Relaxed crystal structures

BaMnSi (P4/nmm), relaxed in r2SCAN+rVV10:
{"group": "P4/nmm", "origin": 2, "cell": {"a": 4.413, "c": 7.855}, "sites": [["Ba", "2c", 0.25, 0.25, 0.331], ["Mn", "2a", 0.75, 0.25, 0], ["Si", "2c", 0.25, 0.25, 0.8225]]}
